Relaxed structures: Aea2 Si2CN4(100) on P-3m1 SrMg2Sb2(0001)

3 cells of Si2CN4(100) on 5 of SrMg2Sb2(0001), with [001] along [11-20]; the film is strained by −2.4% and −2.5% in the plane and +2.6% along its normal. The learned potential PET-MAD placed the film on the substrate, for up to three pairs of terminations. DFT then relaxed up to 6 Å on each side of the interface, with the rest of the substrate held and the rest of the film rigid, and the same atoms of each slab alone.

The interface (21 C, 30 Mg, 84 N, 30 Sb, 42 Si and 15 Sr atoms), relaxed in r2SCAN+rVV10:
222
Lattice="4.7136 0 0 -2.3568 20.4104 0 0 0 53.76" pbc="T T F"
Mg 2.353 1.365 6.554
Mg -0.004 5.447 6.554
Mg 2.353 9.529 6.554
Mg -0.004 13.611 6.554
Mg 2.353 17.693 6.554
Sb -0.002 2.724 7.109
Sb 2.355 6.806 7.109
Sb -0.002 10.888 7.109
Sb 2.355 14.97 7.109
Sb -0.002 19.052 7.109
Sr 0.002 0.002 9.216
Sr 2.359 4.084 9.216
Sr 0.002 8.166 9.216
Sr 2.359 12.248 9.216
Sr 0.002 16.331 9.216
Sb 2.357 1.361 11.207
Sb 0 5.443 11.207
Sb 2.357 9.525 11.207
Sb 0 13.607 11.207
Sb 2.357 17.689 11.207
Mg 0 2.721 12.103
Mg 2.357 6.803 12.103
Mg 0 10.886 12.103
Mg 2.357 14.968 12.103
Mg 0 19.05 12.103
Mg 2.357 1.361 14.107
Mg 0 5.443 14.107
Mg 2.357 9.525 14.107
Mg 0 13.607 14.107
Mg 2.357 17.689 14.107
Sb 0 2.721 15.004
Sb 2.357 6.803 15.004
Sb 0 10.886 15.004
Sb 2.357 14.968 15.004
Sb 0 19.05 15.004
Sr 0 0 17.017
Sr 2.357 4.082 17.017
Sr 0 8.164 17.017
Sr 2.357 12.246 17.017
Sr 0 16.328 17.017
Sb 2.357 1.361 19.031
Sb 0 5.443 19.031
Sb 2.357 9.525 19.031
Sb 0 13.607 19.031
Sb 2.357 17.689 19.031
Mg 0 2.721 19.928
Mg 2.357 6.803 19.928
Mg 0 10.886 19.928
Mg 2.357 14.968 19.928
Mg 0 19.05 19.928
Mg 2.357 1.361 21.931
Mg 0 5.443 21.931
Mg 2.357 9.525 21.931
Mg 0 13.607 21.931
Mg 2.357 17.689 21.931
Sb 0 2.721 22.828
Sb 2.357 6.803 22.828
Sb 0 10.886 22.828
Sb 2.357 14.968 22.828
Sb 0 19.05 22.828
Sr 4.551 0.005 24.71
Sr 0.076 8.025 24.847
Sr 0.098 16.433 24.809
Sr 2.178 4.167 24.855
Sr 2.571 12.234 24.999
Sb -0.272 5.424 26.705
Sb 2.348 17.869 26.7
Sb 1.667 1.477 26.819
Sb 2.957 9.359 27.223
Sb 0.641 13.71 27.34
Mg 4.019 2.83 27.646
Mg -1.7 15.327 27.556
Mg -0.055 19.192 27.59
Mg 0.593 10.732 28.039
Mg 1.661 6.704 28.185
Si 1.868 1.363 29.442
N 3.407 2.006 29.394
Si -0.901 8.12 29.484
N 0.763 8.141 29.484
N -1.691 15.231 29.524
N -0.501 20.006 29.612
N 3.161 6.481 29.664
Si 1.496 14.615 29.792
N 0.971 10.781 30.142
C -0.843 18.947 30.147
C 3.584 5.435 30.169
C 1.25 11.943 30.457
N -1.139 17.857 30.538
N 3.945 4.402 30.646
Si 1.418 9.153 30.665
N 1.457 13.098 30.65
Si -0.951 16.13 30.722
N 1 2.137 30.785
Si 4.079 2.652 30.757
N 3.111 8.978 30.816
N 0.702 15.735 30.85
N 3.332 2.196 32.255
N 0.792 8.955 32.252
N -1.595 15.781 32.282
Si 1.646 2.37 32.371
Si -0.893 9.192 32.383
Si 1.441 16.013 32.404
N 1.12 6.3 32.707
N -1.163 13.113 32.738
N 1.195 19.94 32.686
C 1.215 5.105 32.832
C 1.147 18.745 32.828
N 1.226 3.908 32.944
C -1.198 11.921 32.855
N 1.019 17.556 32.949
N 3.399 10.725 32.95
Si 1.498 7.821 33.344
Si -0.86 14.652 33.349
Si 3.94 1.036 33.353
N 0.906 1.278 33.494
N 3.175 8.075 33.513
N 0.81 14.906 33.536
N 3.193 1.189 34.915
N 0.836 7.993 34.915
N -1.521 14.796 34.915
Si 1.534 0.84 35.026
Si -0.822 7.644 35.026
Si 1.535 14.447 35.026
N 3.582 6.028 35.32
N 1.225 12.832 35.32
N -1.132 19.635 35.32
C 3.601 4.876 35.611
C 1.245 11.679 35.611
C -1.112 18.483 35.611
N 3.559 3.722 35.894
N 1.202 10.525 35.894
N -1.155 17.328 35.894
Si 3.889 2.108 36.182
Si 1.533 8.911 36.182
Si -0.824 15.715 36.182
N 0.835 1.757 36.293
N 3.192 8.561 36.293
N 0.835 15.364 36.293
N 3.184 1.741 37.71
N 0.828 8.545 37.71
N -1.529 15.348 37.71
Si 1.529 2.104 37.825
Si -0.828 8.908 37.825
Si 1.529 15.711 37.825
N 1.2 3.717 38.115
N -1.157 10.521 38.115
N 1.2 17.324 38.115
C 1.249 4.869 38.402
C -1.107 11.673 38.402
C 1.249 18.476 38.402
N 1.215 6.023 38.699
N -1.142 12.826 38.699
N 1.215 19.63 38.699
Si 3.89 0.834 38.977
Si 1.533 7.638 38.977
Si -0.824 14.441 38.977
N 0.832 1.186 39.088
N 3.189 7.989 39.088
N 0.832 14.792 39.088
N 3.193 1.189 40.504
N 0.836 7.993 40.504
N -1.521 14.796 40.504
Si 1.534 0.84 40.615
Si -0.822 7.644 40.615
Si 1.535 14.447 40.615
N 3.582 6.028 40.909
N 1.225 12.832 40.909
N -1.132 19.635 40.909
C 3.601 4.876 41.2
C 1.245 11.679 41.2
C -1.112 18.483 41.2
N 3.559 3.722 41.483
N 1.202 10.525 41.483
N -1.155 17.328 41.483
Si 3.889 2.108 41.771
Si 1.533 8.911 41.771
Si -0.824 15.715 41.771
N 0.835 1.757 41.882
N 3.192 8.561 41.882
N 0.835 15.364 41.882
N 3.178 1.676 43.267
N 0.821 8.479 43.267
N -1.536 15.283 43.267
Si 1.532 2.097 43.42
Si -0.825 8.9 43.42
Si 1.532 15.704 43.42
N 1.277 3.745 43.75
N -1.08 10.548 43.75
N 1.277 17.352 43.75
C 1.259 4.871 44.162
C -1.097 11.675 44.162
C 1.259 18.478 44.162
Si 3.875 0.849 44.606
N 1.179 5.996 44.59
Si 1.518 7.653 44.606
N -1.178 12.8 44.59
Si -0.839 14.456 44.606
N 1.179 19.603 44.59
N 0.832 1.174 44.687
N 3.189 7.978 44.687
N 0.832 14.781 44.687
N 3.161 1.578 46.012
N 0.804 8.381 46.012
N -1.553 15.185 46.012
Si 1.494 1.323 46.32
Si -0.862 8.126 46.32
Si 1.494 14.93 46.32
Si 4.043 2.806 46.763
N 3.231 4.251 46.804
Si 1.687 9.61 46.763
N 0.874 11.054 46.804
Si -0.67 16.413 46.763
N -1.483 17.858 46.804
C 3.511 5.431 46.936
C 1.154 12.235 46.936
C -1.202 19.038 46.936
N 3.682 6.599 47.077
N 1.325 13.402 47.077
N -1.032 20.206 47.077
N 0.838 2.548 47.229
N 3.195 9.352 47.229
N 0.838 16.155 47.229

The strained slab of Aea2 Si2CN4(100) alone (21 C, 84 N and 42 Si atoms), relaxed in r2SCAN+rVV10:
147
Lattice="4.7136 0 0 -2.3568 20.4104 0 0 0 30.72" pbc="T T F"
N 3.196 0.426 6.526
N 0.84 7.229 6.526
N -1.517 14.031 6.526
N 3.682 3.156 6.689
N 1.325 9.959 6.689
N -1.032 16.761 6.689
C 3.505 4.333 6.762
N 3.238 5.522 6.8
C 1.148 11.136 6.761
N 0.88 12.325 6.798
C -1.208 17.938 6.765
N -1.475 19.127 6.808
Si -0.678 6.96 6.948
Si 1.679 13.762 6.949
Si 1.679 0.156 6.951
Si 3.852 1.635 7.453
Si 1.495 8.438 7.454
Si -0.862 15.24 7.453
N 0.806 1.36 7.757
N 3.163 8.163 7.756
N 0.807 14.966 7.756
N 3.189 1.777 9.081
N 0.833 8.582 9.081
N -1.524 15.384 9.081
Si 1.518 2.1 9.159
N 1.165 3.756 9.159
Si -0.839 8.903 9.159
N -1.192 10.559 9.159
Si 1.518 15.706 9.159
N 1.165 17.362 9.159
C 1.252 4.88 9.599
C -1.104 11.683 9.599
C 1.253 18.486 9.599
N 1.28 6.008 10.011
N -1.075 12.811 10.011
N 1.282 19.614 10.011
Si 3.886 0.853 10.349
Si 1.53 7.657 10.349
Si -0.827 14.46 10.349
N 0.82 1.275 10.499
N 3.177 8.078 10.499
N 0.821 14.881 10.499
N 3.188 1.198 11.885
N 0.831 8.002 11.885
N -1.526 14.805 11.885
Si 1.529 0.849 11.996
Si -0.827 7.653 11.996
Si 1.529 14.456 11.996
N 3.577 6.037 12.291
N 1.22 12.841 12.291
N -1.137 19.644 12.291
C 3.596 4.885 12.582
C 1.24 11.688 12.582
C -1.117 18.492 12.582
N 3.554 3.731 12.864
N 1.197 10.534 12.864
N -1.16 17.337 12.864
Si 3.884 2.117 13.153
Si 1.528 8.92 13.153
Si -0.829 15.723 13.153
N 0.83 1.766 13.263
N 3.187 8.569 13.263
N 0.83 15.373 13.263
N 3.179 1.75 14.68
N 0.822 8.554 14.68
N -1.534 15.357 14.68
Si 1.523 2.113 14.795
Si -0.833 8.917 14.795
Si 1.523 15.72 14.795
N 1.194 3.726 15.086
N -1.162 10.529 15.086
N 1.194 17.333 15.086
C 1.244 4.878 15.372
C -1.113 11.682 15.372
C 1.244 18.485 15.372
N 1.21 6.032 15.67
N -1.147 12.835 15.67
N 1.21 19.639 15.67
Si 3.884 0.843 15.947
Si 1.528 7.647 15.947
Si -0.829 14.45 15.947
N 0.827 1.194 16.058
N 3.184 7.998 16.058
N 0.827 14.801 16.058
N 3.188 1.198 17.474
N 0.831 8.002 17.474
N -1.526 14.805 17.474
Si 1.529 0.849 17.585
Si -0.827 7.653 17.585
Si 1.529 14.456 17.585
N 3.577 6.037 17.88
N 1.22 12.841 17.88
N -1.137 19.644 17.88
C 3.596 4.885 18.171
C 1.24 11.688 18.171
C -1.117 18.492 18.171
N 3.554 3.731 18.453
N 1.197 10.534 18.453
N -1.16 17.337 18.453
Si 3.884 2.117 18.742
Si 1.528 8.92 18.742
Si -0.829 15.723 18.742
N 0.83 1.766 18.852
N 3.187 8.569 18.852
N 0.83 15.373 18.852
N 3.173 1.685 20.237
N 0.816 8.488 20.237
N -1.541 15.292 20.237
Si 1.527 2.106 20.39
Si -0.83 8.909 20.39
Si 1.527 15.713 20.39
N 1.272 3.754 20.721
N -1.085 10.557 20.721
N 1.272 17.361 20.721
C 1.254 4.88 21.132
C -1.103 11.683 21.132
C 1.254 18.487 21.132
Si 3.87 0.858 21.576
N 1.174 6.005 21.561
Si 1.513 7.661 21.576
N -1.183 12.808 21.561
Si -0.844 14.465 21.576
N 1.174 19.612 21.561
N 0.827 1.183 21.657
N 3.184 7.987 21.657
N 0.827 14.79 21.657
N 3.156 1.586 22.983
N 0.799 8.39 22.983
N -1.558 15.194 22.983
Si 1.489 1.332 23.29
Si -0.868 8.135 23.29
Si 1.489 14.939 23.29
Si 4.038 2.815 23.733
Si 1.681 9.619 23.733
Si -0.675 16.422 23.733
N 3.226 4.259 23.774
N 0.869 11.063 23.774
N -1.488 17.866 23.774
C 3.506 5.44 23.906
C 1.149 12.244 23.906
C -1.208 19.047 23.906
N 3.677 6.608 24.047
N 1.32 13.411 24.047
N -1.037 20.215 24.047
N 0.833 2.557 24.199
N 3.19 9.36 24.199
N 0.833 16.164 24.199
